Relaxed structures: amorphous SiO2/HfO2 with an oxide layer of 50% Ba and 50% Mo

Each slab has the added oxide between SiO2 below and HfO2 above. Learned potentials melted, quenched and relaxed it. DFT then relaxed only its middle, for up to 12 steps.

A slab (Ba4Hf24Mo4O112Si24), relaxed in r2SCAN:
168
Lattice="10.5 0 0 0 10.5 0 0 0 30" pbc="T T F"
O 9.397 2.346 5.128
O 8.346 4.826 5.135
O 0.727 4.237 5.161
Si 9.644 3.925 5.529
O 1.41 1.772 5.597
O 10.32 10.194 5.618
O 6.551 6.678 5.741
O 3.377 3.662 5.805
Si 10.37 1.303 5.913
Si 1.814 3.294 6.008
O 2.364 9.515 6.122
Si 7.235 5.285 6.251
O 4.699 8.564 6.346
O 6.019 4.172 6.396
Si 0.819 9.331 6.573
O 4.219 6.012 6.666
Si 5.361 7.169 6.733
Si 4.443 4.417 6.789
O 0.429 7.787 6.902
O 9.6 4.135 7.116
Si 3.451 9.07 7.25
O 9.992 1.498 7.495
O 1.483 3.366 7.606
O 7.773 5.666 7.76
O 2.749 7.837 8.088
O 0.869 9.965 8.073
Si 0.24 4.218 8.235
Si 1.226 7.245 8.25
O 4.112 3.984 8.313
O 0.948 5.666 8.346
O 5.928 7.349 8.261
O 4.053 10.207 8.253
Si 10.428 0.563 8.748
Si 7.402 6.877 8.761
O 8.242 8.24 8.805
O 9.074 0.079 9.463
O 0.475 7.978 9.537
O 6.397 10.023 9.487
O 10.372 3.747 9.723
Si 4.824 9.769 9.715
O 0.847 1.367 9.823
Si 3.917 4.077 9.887
Si 7.935 9.483 9.852
O 4.245 5.627 10.197
O 7.524 6.207 10.223
O 2.461 3.512 10.258
Si 1.003 2.832 10.479
O 4.643 8.243 10.516
O 5.018 3.258 10.756
O 2.266 7.084 10.843
O 4.198 0.196 10.884
Si 3.831 6.915 11.044
Si 1.138 8.219 10.992
O 7.67 3.574 11.055
Si 7.849 5.182 11.398
O 7.959 9.079 11.372
O 1.834 9.615 11.418
Si 6.186 3.592 11.792
O 0.775 2.831 12.073
Si 3.161 10.339 12.118
O 9.205 5.539 12.167
O 0.089 7.822 12.171
O 6.459 5.149 12.324
O 3.879 6.476 12.642
O 2.743 1.286 12.705
Si 10.356 6.399 12.893
O 1.256 5.64 12.966
O 6.017 2.622 13.081
O 3.099 3.891 13.105
Ba 6.369 8.694 13.09
Si 2 2.647 13.157
O 3.835 9.447 13.264
Si 2.817 5.472 13.458
O 7.468 0.594 14.207
O 9.783 6.671 14.418
O 1.413 2.541 14.628
Mo 6.812 2.133 14.683
O 2.915 5.791 15.009
O 6.064 6.753 14.985
O 8.25 2.942 15.129
Ba 10.104 0.856 15.315
O 0.986 8.778 15.378
O 5.835 4.052 15.621
Ba 3.56 8.209 15.634
Mo 10.344 7.581 15.943
O 5.633 1.532 15.969
O 6.163 9.261 16.019
Mo 6.08 5.651 16.311
Ba 2.814 3.503 16.516
O 9.053 8.527 16.51
Mo 6.167 0.031 17.171
O 7.637 5.876 17.177
O 4.591 6.112 17.248
O 0.652 6.596 17.208
O 7.8 0.847 17.342
O 1.007 1.283 17.255
O 4.384 0.146 17.69
O 6.572 9.782 18.849
O 6.038 4.711 19.023
O 2.521 4.97 19.011
Hf 0.795 1.174 19.113
O 2.679 2.338 19.117
O 9.678 4.945 19.084
O 2.711 7.469 19.123
O 9.499 2.262 19.173
O 6.112 7.253 19.234
O 9.477 7.405 19.203
O 6.022 1.829 19.315
Hf 7.847 6.006 19.307
Hf 0.81 6.22 19.345
Hf 4.373 6.061 19.386
Hf 7.989 0.877 19.528
O 9.853 10.24 19.519
Hf 4.096 0.941 19.573
O 2.223 10.34 19.794
Hf 6.076 3.453 20.622
Hf 9.617 3.621 20.667
Hf 2.538 3.663 20.686
Hf 2.761 8.658 20.694
Hf 6.178 8.667 20.654
Hf 9.452 8.677 20.703
O 4.513 9.851 20.721
O 7.812 4.657 20.828
O 4.332 4.675 20.877
O 0.852 4.87 20.94
O 0.859 7.698 21.032
O 7.797 9.919 20.982
O 7.86 2.17 21.141
O 0.857 2.267 21.077
O 4.382 7.361 21.141
O 7.842 7.357 21.143
O 4.28 2.189 21.187
O 2.601 3.34 22.802
O 6.101 3.342 22.803
O 9.595 3.344 22.805
O 2.6 8.592 22.814
O 6.102 8.594 22.816
O 9.593 8.595 22.817
O 2.602 0.813 23
O 6.103 0.814 23.003
O 9.602 0.815 23.003
O 2.603 6.066 23.006
O 6.104 6.067 23.008
O 9.603 6.068 23.01
Hf 0.852 1.929 23.286
Hf 4.354 1.928 23.286
Hf 7.852 1.932 23.288
Hf 0.853 7.181 23.3
Hf 4.355 7.18 23.299
Hf 7.852 7.184 23.303
Hf 2.603 4.591 24.389
Hf 6.104 4.591 24.391
Hf 9.603 4.592 24.392
Hf 2.603 9.847 24.395
Hf 6.103 9.846 24.397
Hf 9.601 9.848 24.398
O 0.854 0.494 24.817
O 4.351 0.494 24.818
O 7.853 0.495 24.82
O 0.852 3.298 24.756
O 4.352 3.297 24.758
O 7.851 3.299 24.763
O 0.856 5.739 24.823
O 4.353 5.738 24.821
O 7.854 5.74 24.824
O 0.85 8.552 24.77
O 4.351 8.551 24.771
O 7.85 8.552 24.778

A slab (Ba4Hf24Mo4O112Si24), relaxed in r2SCAN:
168
Lattice="10.5 0 0 0 10.5 0 0 0 30" pbc="T T F"
O 9.19 0.723 5.072
O 6.332 1.3 5.051
O 3.861 0.31 5.214
O 1.359 10.039 5.297
O 3.289 8.157 5.478
O 3.444 5.372 5.63
Si 7.74 1.018 5.825
Si 10.483 0.13 5.943
Si 4.929 1.329 5.904
Si 2.856 9.693 5.86
O 4.402 2.863 5.985
Si 3.821 6.833 6.257
O 5.456 6.79 6.274
O 7.414 4.981 6.544
O 1.947 3.514 6.63
Si 3.469 4.04 6.58
O 8.003 7.577 6.64
O 7.447 10.14 6.607
O 0.426 1.409 6.813
O 7.867 2.301 6.812
O 9.841 3.925 6.778
O 9.927 9.384 6.816
Si 6.879 6.454 6.969
Si 0.567 2.962 7.204
Si 8.284 3.799 7.239
Si 8.409 9.022 7.245
O 5.157 0.792 7.438
O 3.045 9.826 7.49
O 3.082 6.84 7.735
O 3.98 4.497 8.085
O 5.314 8.679 8.258
Si 4.472 10.071 8.264
O 6.716 6.516 8.588
O 0.556 2.949 8.822
O 8.104 3.951 8.831
O 8.279 9.181 8.837
Si 3.555 5.824 8.925
O 10.236 0.34 9.361
Si 5.796 7.649 9.403
O 4.194 10.33 9.834
Si 0.15 1.81 9.941
O 4.591 6.657 9.859
Si 9.329 9.631 9.947
O 2.553 5.197 10.024
O 10.139 8.252 10.242
Si 8.402 3.695 10.413
O 9.293 2.349 10.646
O 6.138 8.719 10.615
O 1.347 1.474 11.015
O 9.451 4.836 11.012
Si 5.287 10.115 11.046
O 5.912 1.124 11.131
O 6.953 3.548 11.121
O 4.191 3.362 11.251
Si 3.019 4.477 11.408
O 8.656 10.041 11.357
Si 0.432 8.126 11.627
O 1.504 9.332 11.596
Si 5.684 2.663 11.747
O 0.87 6.606 11.82
O 1.518 4.105 12.038
Si 0.177 5.118 12.055
Si 1.384 0.352 12.201
O 3.619 5.672 12.386
O 4.687 9.704 12.476
Si 9.165 10.007 12.912
O 10.462 0.505 12.989
O 9.965 8.443 12.986
O 2.583 0.476 13.269
O 5.686 2.638 13.314
O 10.131 5.159 13.555
Si 3.656 9.778 13.739
O 2.887 8.302 13.853
Mo 3.65 6.453 14.037
O 8.058 10.206 13.982
O 5.19 7.225 14.157
O 1.888 6.05 14.677
Hf 0.016 6.952 14.709
O 4.175 4.971 15.015
Ba 1.136 3.464 15.062
O 4.36 10.176 15.117
O 8.566 7.022 15.335
Ba 6.396 1.921 15.446
O 7.99 4.138 15.48
Ba 6.693 8.795 15.567
O 0.722 0.814 15.82
O 0.804 7.964 16.176
O 10.328 5.525 16.261
Mo 8.143 5.547 16.426
O 6.465 6.239 16.691
O 8.509 0.276 16.824
O 3.396 6.958 16.879
Hf 4.51 5.274 16.997
Mo 10.088 0.966 17.145
O 9.908 2.738 17.343
O 2.638 4.404 17.343
Hf 1.457 6.345 17.321
O 5.782 3.715 17.38
Ba 2.688 9.509 17.375
O 5.796 9.87 17.877
O 8.517 5.137 18.15
O 0.461 0.243 18.53
O 1.308 7.566 18.881
O 0.818 5.104 18.981
O 7.516 8.02 19.09
O 4.218 2.51 19.211
O 7.841 2.634 19.228
O 4.388 5.194 19.178
O 4.479 8.083 19.246
O 0.918 2.643 19.447
Hf 6.017 3.672 19.361
Hf 9.676 3.804 19.36
Hf 2.563 3.907 19.448
Mo 6.036 8.982 19.36
O 2.606 0.152 20.313
O 6.634 5.25 20.4
O 6.108 -0.001 20.453
O 9.463 0.15 20.64
Hf 0.785 1.021 20.621
Hf 0.822 6.655 20.592
O 9.504 5.361 20.654
Hf 4.157 6.645 20.745
Hf 7.958 6.692 20.749
Hf 4.159 1.282 20.775
Hf 7.936 1.326 20.784
O 2.523 5.33 20.863
O 6.025 2.504 21.166
O 2.682 2.611 21.24
O 9.532 2.65 21.171
O 2.608 7.791 21.236
O 6.056 7.798 21.203
O 9.662 7.804 21.201
O 0.844 1.413 22.832
O 4.341 1.414 22.834
O 7.843 1.413 22.834
O 0.845 6.664 22.837
O 4.342 6.663 22.838
O 7.84 6.665 22.837
O 0.842 3.935 23.025
O 4.342 3.935 23.03
O 7.843 3.935 23.028
O 0.842 9.185 23.028
O 4.345 9.188 23.027
O 7.841 9.185 23.031
Hf 2.591 2.817 23.318
Hf 6.092 2.818 23.318
Hf 9.592 2.817 23.318
Hf 2.593 8.068 23.321
Hf 6.091 8.066 23.324
Hf 9.592 8.067 23.322
Hf 0.843 0.152 24.414
Hf 4.344 0.152 24.415
Hf 7.843 0.151 24.416
Hf 0.843 5.401 24.416
Hf 4.341 5.401 24.419
Hf 7.842 5.401 24.417
O 2.591 1.441 24.791
O 6.093 1.435 24.785
O 9.592 1.437 24.787
O 2.59 4.25 24.845
O 6.093 4.246 24.847
O 9.593 4.248 24.845
O 2.592 6.692 24.793
O 6.089 6.686 24.793
O 9.592 6.688 24.791
O 2.594 9.501 24.844
O 9.593 9.498 24.848
O 6.091 9.495 24.852

A slab (Ba4Hf24Mo4O112Si24), relaxed in r2SCAN:
168
Lattice="10.5 0 0 0 10.5 0 0 0 30" pbc="T T F"
O 3.067 4.83 5.117
O 5.625 4.54 5.237
O 4.667 7.1 5.185
O 2.52 8.545 5.312
O 5.421 1.825 5.498
O 1.335 2.779 5.527
Si 4.436 5.567 5.631
O 0.04 7.7 5.647
O 4.965 9.688 5.63
O 0.708 10.421 5.569
O 9.241 5.176 5.757
Si 4.02 8.399 5.921
O 3.071 0.876 6.018
O 7.597 3.036 5.996
Si 1.106 8.886 6.029
Si 1.522 1.25 6.132
Si 5.995 3.208 6.102
Si 2.011 4.146 6.159
Si 4.64 0.647 6.263
Si 10.241 6.297 6.425
O 1.077 5.396 6.613
Si 8.636 4.002 6.727
O 4.352 5.691 7.252
O 9.753 3.099 7.468
O 2.792 3.655 7.512
O 5.402 3.393 7.626
O 3.855 8.33 7.551
O 1.115 1.322 7.677
O 1.316 8.785 7.656
O 5.012 0.699 7.847
O 9.558 6.74 7.844
O 7.817 4.798 7.883
Si 4.153 4.334 8.111
Si 10.461 2.067 8.485
Si 2.661 8.774 8.573
Si 8.626 5.834 8.813
O 9.053 1.381 9.074
O 2.962 10.262 9.17
Si 4.411 0.452 9.302
O 7.491 6.6 9.636
O 4.067 4.726 9.656
O 9.662 5.111 9.835
O 0.673 2.611 9.852
O 2.871 7.817 9.903
O 4.335 1.914 10.004
O 0.022 8.59 10.195
O 5.358 10.034 10.29
Si 8.314 1.26 10.518
O 8.092 10.182 10.736
O 6.857 2.044 10.848
Si 4.404 5.093 11.175
Si 7.198 6.37 11.201
Si 5.274 2.198 11.298
Si 9.685 5.253 11.443
O 5.658 6.049 11.384
Si 0.341 2.511 11.45
Si 3.019 7.731 11.512
O 9.376 1.804 11.62
Si 0.11 8.166 11.665
O 3.236 6.085 11.816
O 4.769 3.654 11.893
O 8.106 5.193 11.864
O 7.568 7.732 11.893
Si 5.297 9.946 11.927
O 0.069 4.048 12.038
O 10.348 6.579 12.034
Si 8.073 9.238 12.032
O 4.17 8.758 12.179
O 1.688 8.273 12.3
O 4.822 0.985 12.354
O 1.496 1.999 12.395
O 9.575 9.079 12.677
O 6.69 9.799 12.781
Ba 2.097 0.039 13.745
Ba 1.761 4.445 14.07
O 6.254 2.389 14.754
O 3.293 6.592 14.801
O 10.386 0.866 14.944
O 3.3 2.343 14.885
O 10.294 6.195 14.896
O 6.094 7.299 15.112
O 4.776 10.411 15.074
Mo 4.83 1.635 15.426
Mo 4.689 6.559 15.844
O 10.26 3.401 15.971
O 9.824 8.701 16.069
O 5.069 4.885 16.222
Mo 10.325 1.712 16.435
Mo 10.18 7.031 16.393
Ba 7.116 9.332 16.515
Ba 7.476 3.917 16.614
O 1.401 1.337 17.213
O 8.668 1.327 17.165
O 5.124 1.696 17.201
O 8.657 6.407 17.198
O 1.309 6.707 17.168
O 4.53 7.436 17.454
O 6.807 0.08 18.997
O 6.871 2.629 19.015
O 10.276 2.586 18.99
O 3.283 2.695 19.038
O 6.797 5.314 19.004
O 10.204 7.814 19.006
O 6.891 7.862 18.951
O 10.288 0.093 19.127
O 3.335 0.156 19.061
O 10.248 5.295 19.118
O 3.296 5.634 19.13
Hf 1.389 6.515 19.226
Hf 5.182 6.59 19.243
Hf 1.584 1.452 19.315
Hf 5.03 1.511 19.279
Hf 8.562 1.393 19.372
Hf 8.542 6.649 19.386
O 1.784 8.17 20.332
O 4.886 8.163 20.449
Hf 3.293 4.081 20.548
Hf 10.317 9.232 20.522
Hf 6.803 9.27 20.523
Hf 10.293 3.937 20.597
Hf 6.815 3.982 20.592
Hf 3.319 9.456 20.629
O 1.554 2.888 20.807
O 5.049 2.914 20.779
O 8.537 8.132 20.832
O 8.557 2.838 20.861
O 8.508 0.126 21.009
O 1.557 0.156 21.031
O 5.094 0.184 21.014
O 1.513 5.407 21.017
O 5.097 5.428 21.006
O 8.502 5.391 21.03
O 3.297 4.256 22.697
O 6.797 4.257 22.695
O 10.3 4.258 22.695
O 3.297 9.507 22.695
O 6.799 9.507 22.692
O 10.299 9.508 22.694
O 3.299 1.534 22.889
O 6.798 1.534 22.888
O 10.3 1.535 22.888
O 3.299 6.783 22.892
O 6.8 6.784 22.888
O 10.3 6.785 22.889
Hf 1.548 0.421 23.178
Hf 5.048 0.421 23.177
Hf 8.549 0.422 23.177
Hf 1.548 5.67 23.18
Hf 5.049 5.67 23.18
Hf 8.549 5.671 23.179
Hf 3.299 3.006 24.279
Hf 6.799 3.006 24.278
Hf 10.3 3.006 24.278
Hf 3.3 8.256 24.279
Hf 6.8 8.257 24.276
Hf 10.299 8.258 24.278
O 8.547 9.551 24.649
O 1.55 1.859 24.703
O 5.049 1.861 24.703
O 8.548 1.859 24.702
O 1.546 4.301 24.655
O 5.048 4.302 24.654
O 8.549 4.3 24.651
O 1.549 7.11 24.704
O 5.05 7.112 24.702
O 8.549 7.11 24.703
O 1.547 9.552 24.652
O 5.05 9.552 24.651

A slab (Ba4Hf24Mo4O112Si24), relaxed in r2SCAN:
168
Lattice="10.5 0 0 0 10.5 0 0 0 30" pbc="T T F"
O 4.816 9.271 5.111
O 5.303 1.534 5.238
O 2.946 6.941 5.335
O 7.318 10.379 5.322
O 1.127 8.597 5.425
O 5.71 4.229 5.538
Si 5.718 0.02 5.685
O 1.994 0.681 5.755
O 5.503 6.865 5.819
Si 4.252 7.87 5.827
O 0.053 6.23 5.902
O 7.854 5.862 6.037
Si 1.434 7.113 6.02
O 9.991 10.393 6.028
Si 5.011 2.874 6.12
O 3.381 3.003 6.085
O 0.699 2.908 6.195
Si 8.499 0.38 6.335
O 8.59 2.023 6.312
Si 6.28 5.552 6.326
Si 1.025 9.971 6.254
Si 2.096 2.129 6.511
Si 9.253 5.872 6.87
Si 9.8 2.844 7.042
O 5.594 0.103 7.308
O 3.852 8.416 7.294
O 9.397 4.352 7.408
O 1.685 7.072 7.64
O 5.571 2.79 7.664
O 1.512 9.627 7.784
O 8.112 10.235 7.778
O 6.005 5.307 7.927
O 2.183 1.842 8.115
O 9.069 6.907 8.133
Si 2.499 8.381 8.176
O 10.091 1.973 8.378
Si 6.66 10.375 8.49
Si 5.738 3.947 8.803
O 6.919 8.594 9.07
Si 0.999 2.375 9.154
O 1.524 3.951 9.238
Si 8.207 7.582 9.344
O 4.342 4.414 9.488
O 2.95 8.516 9.711
O 6.172 0.588 9.825
O 6.967 3.69 9.773
Si 2.871 4.152 10.133
O 7.702 6.22 10.174
O 9.298 8.29 10.276
O 0.547 1.987 10.659
Si 7.842 4.676 10.748
O 3.09 2.71 10.802
O 9.309 4.029 10.877
O 2.651 5.522 10.972
Ba 5.195 6.944 11.132
O 1.065 9.242 11.151
Si 2.758 9.232 11.28
O 4.605 9.435 11.302
Si 5.736 0.135 11.395
Si 10.313 8.341 11.535
Si 10.015 2.766 11.665
O 2.669 0.306 11.88
O 0.399 6.842 11.914
O 4.994 1.435 12.084
Si 3.387 1.734 12.075
O 8.843 1.756 12.142
O 7.017 4.721 12.118
Si 1.938 6.404 12.18
O 2.851 7.775 12.22
O 7.072 10.226 12.157
O 9.416 8.96 12.753
O 0.367 3.4 12.878
Mo 8.794 0.176 13.252
O 2.886 2.679 13.3
O 2.064 5.344 13.419
O 5.163 5.951 13.6
Si 1.691 3.732 13.767
O 10.324 0.648 13.932
Mo 6.778 5.256 13.944
O 8.126 6.301 14.115
O 7.851 0.314 14.68
O 6.87 3.758 14.812
O 3.303 8.177 15.133
O 1.563 3.647 15.337
O 3.317 0.513 15.437
Ba 3.505 5.574 15.922
O 6.234 6.313 15.975
Ba 5.925 1.649 16.16
Ba 0.703 1.391 16.336
Mo 3.321 9.472 16.265
O 4.871 3.753 16.981
O 8.405 7.985 17.025
O 1.647 9.432 17.001
O 4.979 9.433 16.997
O 8.514 5.135 17.13
Mo 7.422 6.519 17.235
O 10.314 2.712 18.633
O 6.884 2.725 18.663
O 6.705 5.322 18.749
O 6.633 7.769 18.667
O 3.293 7.941 18.685
O 10.189 10.478 18.701
O 3.087 2.677 18.775
O 3.163 5.199 18.764
O 6.825 10.382 18.796
O 3.308 10.457 18.827
Hf 4.911 3.848 18.895
O 10.335 7.987 18.862
O 10.36 5.183 18.974
Hf 8.573 9.101 19.019
Hf 8.573 3.935 19.07
Hf 1.531 9.111 19.105
Hf 5.007 9.177 19.112
Hf 1.495 3.893 19.288
Hf 3.254 1.31 20.316
Hf 6.807 1.309 20.261
Hf 10.237 1.27 20.289
Hf 3.293 6.548 20.302
O 5.03 2.373 20.37
Hf 6.672 6.534 20.407
Hf 10.294 6.599 20.358
O 8.563 2.437 20.513
O 8.45 7.666 20.456
O 1.585 7.664 20.584
O 5.002 7.724 20.594
O 1.444 2.429 20.662
O 8.441 5.131 20.738
O 5.008 5.159 20.727
O 1.477 10.395 20.722
O 8.557 10.375 20.741
O 1.584 5.163 20.847
O 5.043 10.41 20.765
O 3.268 1.048 22.44
O 6.764 1.044 22.442
O 10.268 1.043 22.446
O 3.27 6.297 22.448
O 6.766 6.294 22.451
O 10.265 6.293 22.451
O 3.263 3.771 22.643
O 6.764 3.77 22.642
O 10.269 3.766 22.642
O 3.264 9.022 22.646
O 6.767 9.016 22.641
O 10.265 9.018 22.637
Hf 1.516 4.882 22.935
Hf 5.014 4.884 22.936
Hf 8.518 4.883 22.933
Hf 1.514 10.134 22.927
Hf 5.017 10.131 22.928
Hf 8.515 10.133 22.927
Hf 3.265 2.295 24.028
Hf 6.764 2.296 24.026
Hf 10.266 2.297 24.029
Hf 3.265 7.547 24.032
Hf 6.767 7.545 24.033
Hf 10.266 7.55 24.03
O 1.523 1.001 24.401
O 5.017 1.001 24.4
O 8.509 1.004 24.398
O 1.522 6.254 24.404
O 5.016 6.251 24.41
O 8.518 6.253 24.406
O 1.514 3.441 24.461
O 5.011 3.442 24.456
O 8.517 3.443 24.453
O 1.511 8.694 24.455
O 5.017 8.691 24.454
O 8.517 8.695 24.454

A slab (Ba4Hf24Mo4O112Si24), relaxed in r2SCAN:
168
Lattice="10.5 0 0 0 10.5 0 0 0 30" pbc="T T F"
O 3.835 1.949 5.195
O 5.42 7.312 5.193
O 4.566 9.791 5.277
O 4.214 4.76 5.442
O 7.179 9.641 5.355
O 2.009 0.063 5.628
O 2.869 7.014 5.732
O 0.617 8.298 5.685
O 9.753 10.49 5.686
Si 3.579 0.453 5.838
O 0.619 5.64 5.821
Si 5.799 8.831 5.76
Si 4.319 6.324 5.937
O 7.817 1.751 6.044
Si 3.627 3.347 6.04
Si 8.202 0.136 6.167
O 2.006 3.444 6.218
Si 0.658 9.84 6.183
O 9.778 3.491 6.329
Si 1.352 7.005 6.281
Si 0.667 4.243 6.651
Si 8.435 2.931 7.029
O 3.978 0.544 7.416
O 4.425 3.103 7.436
O 5.976 8.555 7.353
O 4.625 6.351 7.54
O 7.401 4.099 7.552
O 0.725 9.852 7.792
O 8.092 10.269 7.761
O 1.272 7.04 7.914
O 0.771 4.534 8.249
Si 4.677 1.736 8.275
O 8.822 2.155 8.396
Si 5.634 7.336 8.366
O 6.238 1.427 8.599
Si 7.788 0.97 8.81
O 6.863 6.361 8.815
Si 7.083 4.792 8.977
Si 0.842 5.958 9.049
Si 1.278 9.772 9.287
O 2.729 9.068 9.421
O 1.357 0.833 9.683
O 3.991 1.957 9.731
O 5.081 7.964 9.706
O 5.798 4.258 9.827
O 8.398 4.512 9.865
O 10.149 6.683 9.884
O 8.173 0.552 10.334
O 1.771 5.476 10.322
Si 4.014 8.932 10.4
O 0.31 9.077 10.368
O 4.633 10.363 10.716
O 0.952 3.092 10.875
Si 1.253 1.548 11.098
Si 10.361 7.721 11.168
Si 4.219 1.378 11.302
Si 8.5 4.226 11.441
Si 5.521 4.312 11.434
Si 0.989 4.562 11.485
Si 8.833 1.101 11.717
O 3.615 8.072 11.727
O 8.532 2.672 11.779
O 10.467 0.92 11.913
O 2.643 1.382 11.923
O 4.952 2.846 11.864
O 9.93 4.875 11.877
O 4.505 5.476 11.976
O 7.038 4.723 12.08
O 1.197 7.269 12.112
O 9.224 7.967 12.221
Mo 2.912 6.516 12.491
O 6.438 9.172 12.578
O 1.998 4.785 12.724
O 4.736 0.654 12.918
O 8.223 0.418 13.033
Mo 6.333 0.08 13.601
Ba 7.309 7.032 13.914
O 3.144 6.871 14.097
Ba 10.415 9.616 14.174
O 6.471 1.896 14.374
O 9.478 5.492 14.366
Ba 3.71 2.451 14.558
O 6.253 9.738 15.167
O 1.302 4.575 15.735
O 8.847 8.507 15.732
O 6.633 4.58 15.766
Mo 10.031 4.81 15.838
O 9.231 3.208 16.039
O 3.984 4.428 16.042
O 5.531 7.083 15.973
Hf 7.058 2.602 16.171
O 3.251 0.365 16.298
O 8.21 0.907 16.276
O 0.703 0.85 16.399
O 1.143 8.826 16.542
Mo 5.399 5.58 16.802
O 5.327 2.183 16.944
Hf 7.485 9.61 16.929
Si 1.831 10.272 16.874
O 9.608 6.031 17.036
Hf 2.44 4.411 17.51
Hf 9.902 8.137 17.542
Hf 9.711 1.617 17.653
O 0.742 3.088 18.032
O 3.962 5.77 17.961
O 7.823 7.912 18.007
O 9.354 10.052 18.01
Hf 4.197 1.062 18.094
O 7.876 2.654 18.205
O 5.989 10.197 18.173
O 6.514 5.636 18.272
O 1.466 5.86 18.421
O 2.3 10.242 18.45
O 3.131 2.764 18.654
O 9.811 7.483 19.453
Hf 7.972 6.423 19.58
O 9.85 1.933 19.764
O 4.411 0.505 20.026
Hf 1.253 2.651 20.024
O 9.477 4.99 19.99
O 4.453 8.489 20.118
Hf 8.041 2.805 20.178
Hf 0.634 6.149 20.197
Hf 6.043 9.725 20.2
Hf 2.818 9.612 20.318
Ba 4.476 5.8 20.352
O 7.167 1.033 20.683
O 1.838 4.462 20.73
O 7.089 4.54 20.68
O 1.856 7.869 20.721
O 7.104 7.902 20.674
O 1.921 0.961 20.774
O 0.512 2.722 22.396
O 5.758 2.738 22.394
O 0.516 6.225 22.397
O 5.761 6.228 22.395
O 0.509 9.731 22.39
O 5.759 9.725 22.387
O 3.036 2.732 22.594
O 8.286 2.731 22.589
O 3.039 6.229 22.59
O 8.291 6.226 22.584
O 3.036 9.73 22.582
O 8.283 9.727 22.593
Hf 1.921 0.979 22.876
Hf 7.174 0.98 22.876
Hf 1.923 4.48 22.882
Hf 7.17 4.48 22.879
Hf 1.924 7.98 22.874
Hf 7.173 7.975 22.875
Hf 4.507 2.731 23.98
Hf 9.757 2.727 23.978
Hf 4.509 6.23 23.98
Hf 9.757 6.226 23.977
Hf 4.507 9.729 23.97
Hf 9.759 9.726 23.975
O 0.55 0.975 24.35
O 5.8 0.981 24.343
O 0.551 7.982 24.344
O 5.801 7.98 24.347
O 3.36 0.978 24.401
O 8.611 0.98 24.403
O 0.55 4.475 24.352
O 3.36 4.483 24.411
O 5.801 4.482 24.354
O 8.609 4.48 24.406
O 3.36 7.983 24.401
O 8.61 7.972 24.403
